Relaxed structures: Zn0.25Mg0.75S/ZnS0.625Se0.375 on Zn0.6875Cd0.3125S(001)

Each layer is strained to the substrate's lattice, and an alloy is one quasirandom cell.

Bulk Zn0.25Mg0.75S, strained in its (001) plane (12 Mg, 16 S and 4 Zn atoms), relaxed in r2SCAN+rVV10:
32
Lattice="7.8135 0 0 0 7.8135 0 0 0 11.3063" pbc="T T T"
Zn 0.04 0.003 0.731
Mg 3.877 0.006 0.718
Mg 0.027 3.895 0.735
Mg 3.876 3.901 0.724
S 5.916 0.006 2.047
S 5.855 3.913 2.107
S 1.953 3.907 2.221
S 1.903 7.807 2.174
Zn 1.946 1.942 3.511
Mg 5.881 1.943 3.493
Zn 1.943 5.864 3.529
Mg 5.87 5.883 3.518
S 3.859 1.948 4.864
S 0.055 1.953 4.884
S 0.057 5.859 4.914
S 3.846 5.865 4.902
Mg 0.031 0.016 6.336
Mg 3.869 0.022 6.336
Mg 0.027 3.888 6.344
Mg 3.863 3.885 6.346
S 5.859 7.812 7.733
S 1.948 0.064 7.825
S 1.938 3.855 7.849
S 5.86 3.901 7.756
Zn 1.945 1.946 9.219
Mg 5.881 1.935 9.198
Mg 1.936 5.883 9.213
Mg 5.875 5.871 9.193
S 0.064 1.894 10.628
S 3.855 1.954 10.57
S 3.903 5.859 10.61
S 0.002 5.91 10.672

Bulk ZnS0.625Se0.375, strained in its (001) plane (ZnS0.625Se0.375), relaxed in r2SCAN+rVV10:
{"group": "Pm", "cell": {"a": 7.814, "b": 7.814, "c": 10.816, "beta": 90.0}, "sites": [["S", "1a", 0.2471, 0, 0.434], ["S", "1a", 0.2475, 0, 0.9411], ["S", "1a", 0.7531, 0, 0.4342], ["S", "1b", 0.2467, 0.5, 0.4336], ["S", "2c", 0.0026, 0.2472, 0.1912], ["S", "2c", 0.003, 0.2474, 0.6835], ["S", "2c", 0.4972, 0.2473, 0.1909], ["Se", "1a", 0.752, 0, 0.9413], ["Se", "1b", 0.2477, 0.5, 0.9405], ["Se", "1b", 0.7522, 0.5, 0.941], ["Se", "1b", 0.7528, 0.5, 0.4341], ["Se", "2c", 0.4976, 0.2472, 0.6847], ["Zn", "1a", 0.0006, 0, 0.5589], ["Zn", "1a", 0.0082, 0, 0.0693], ["Zn", "1a", 0.4913, 0, 0.067], ["Zn", "1a", 0.4999, 0, 0.5492], ["Zn", "1b", 0.0004, 0.5, 0.0757], ["Zn", "1b", 0.0084, 0.5, 0.5649], ["Zn", "1b", 0.4912, 0.5, 0.5556], ["Zn", "1b", 0.4995, 0.5, 0.0729], ["Zn", "2c", 0.2419, 0.2414, 0.8138], ["Zn", "2c", 0.2492, 0.2496, 0.3138], ["Zn", "2c", 0.7505, 0.2416, 0.3078], ["Zn", "2c", 0.7586, 0.2497, 0.8076]]}

A superlattice of the two layers (17 Mg, 41 S, 7 Se and 31 Zn atoms), relaxed in r2SCAN:
96
Lattice="7.8135 0 0 0 7.8135 0 0 0 33.1852" pbc="T T T"
Zn 0.03 0.002 0.703
Mg 3.885 0.05 0.724
Mg 0.023 3.91 0.699
Mg 3.885 3.856 0.743
S 5.923 0.001 2.053
S 5.873 3.906 2.109
S 1.895 0.003 2.16
S 1.941 3.903 2.21
Zn 1.935 1.945 3.524
Mg 5.886 1.942 3.508
Zn 1.945 5.867 3.528
Mg 5.875 5.872 3.517
S 3.86 1.946 4.875
S 0.052 1.952 4.912
S 0.059 5.861 4.923
S 3.853 5.865 4.901
Mg 0.037 0.009 6.362
Mg 3.873 0.013 6.35
Mg 0.032 3.896 6.365
Mg 3.871 3.891 6.353
S 1.957 0.053 7.846
S 5.862 3.907 7.775
S 5.86 7.809 7.757
S 1.949 3.857 7.861
Zn 1.95 1.945 9.242
Mg 5.876 1.939 9.22
Mg 1.947 5.873 9.242
Mg 5.873 5.87 9.229
S 3.857 1.954 10.6
S 3.906 5.857 10.649
S 0.062 1.9 10.65
S 0.008 5.907 10.7
Zn 0.04 0.006 12.072
Mg 3.873 0.009 12.063
Mg 0.034 3.893 12.079
Mg 3.872 3.896 12.07
S 5.912 0.011 13.396
S 5.856 3.899 13.448
S 1.903 -0.001 13.524
S 1.955 3.905 13.573
Zn 1.949 1.944 14.882
Mg 5.86 1.943 14.86
Zn 1.941 5.866 14.89
Mg 5.873 5.873 14.85
S 3.852 1.945 16.245
S 0.047 1.954 16.245
S 3.859 5.868 16.239
S 0.046 5.859 16.259
Zn 0.018 0.012 17.548
Zn 0.019 3.894 17.554
Zn 3.879 3.909 17.555
Zn 3.879 7.81 17.566
S 5.863 0.01 18.831
S 5.86 3.896 18.848
S 1.941 0.009 18.88
S 1.946 3.898 18.895
Zn 5.911 5.868 20.138
Zn 1.95 1.945 20.211
Zn 5.859 1.944 20.186
Zn 1.898 5.869 20.17
S 3.911 1.923 21.513
S 7.804 1.929 21.512
Se 3.913 5.884 21.539
S 7.802 5.886 21.52
Zn 3.908 3.831 22.849
Zn 7.809 3.905 22.778
Zn 7.809 0.005 22.889
Zn 3.908 0.069 22.959
S 1.932 0.024 24.248
S 5.879 0.024 24.253
Se 1.931 3.888 24.254
Se 5.88 3.887 24.259
Zn 1.954 5.926 25.605
Zn 5.859 5.926 25.606
Zn 1.889 1.893 25.671
Zn 5.923 1.892 25.671
S 7.812 1.934 27.05
Se 3.907 1.938 27.059
Se 3.907 5.878 27.065
Se 7.812 5.874 27.054
Zn 7.81 0.064 28.447
Zn 7.811 3.837 28.424
Zn 3.91 0.005 28.539
Zn 3.911 3.904 28.508
S 1.925 0.025 29.782
S 5.89 0.023 29.799
S 1.92 3.882 29.777
S 5.896 3.886 29.795
Zn 1.864 5.866 31.046
Zn 1.938 1.949 31.131
Zn 5.954 5.867 31.079
Zn 5.881 1.948 31.153
S 3.897 1.96 32.424
Se 3.894 5.852 32.399
S 0.016 1.903 32.491
S 0.018 5.915 32.481
